Relaxed crystal structures

Fe7Ga (P4/mmm), relaxed in r2SCAN:
{"group": "P4/mmm", "cell": {"a": 4.073, "c": 5.725}, "sites": [["Ga", "1a", 0, 0, 0], ["Fe", "1b", 0, 0, 0.5], ["Fe", "1c", 0.5, 0.5, 0], ["Fe", "1d", 0.5, 0.5, 0.5], ["Fe", "4i", 0, 0.5, 0.2567]]}

La5Bi3 (P63/mcm), relaxed in r2SCAN:
{"group": "P6_3/mcm", "cell": {"a": 9.734, "c": 6.753}, "sites": [["La", "4d", "1/3", "2/3", 0], ["La", "6g", 0.2526, 0, 0.25], ["Bi", "6g", 0.6161, 0, 0.25]]}

Y13Co2 (P-1), relaxed in r2SCAN:
{"group": "P-1", "cell": {"a": 6.374, "b": 8.176, "c": 9.793, "alpha": 65.13, "beta": 84.56, "gamma": 82.48}, "sites": [["Y", "1a", 0, 0, 0], ["Y", "2i", 0.0647, 0.8426, 0.6891], ["Y", "2i", 0.1629, 0.6832, 0.3878], ["Y", "2i", 0.2272, 0.5428, 0.071], ["Y", "2i", 0.3107, 0.387, 0.7742], ["Y", "2i", 0.3974, 0.2299, 0.4536], ["Y", "2i", 0.4577, 0.0801, 0.1526], ["Co", "2i", 0.1951, 0.119, 0.721]]}

Y13Co2 (C2/m), relaxed in r2SCAN:
{"group": "C2/m", "cell": {"a": 12.214, "b": 3.651, "c": 20.492, "beta": 96.72}, "sites": [["Y", "2a", 0, 0, 0], ["Y", "4i", 0.2988, 0, 0.0806], ["Y", "4i", 0.5814, 0, 0.1438], ["Y", "4i", 0.8995, 0, 0.2359], ["Y", "4i", 0.6539, 0, 0.308], ["Y", "4i", 0.3941, 0, 0.3918], ["Y", "4i", 0.1317, 0, 0.4598], ["Co", "4i", 0.224, 0, 0.2113]]}
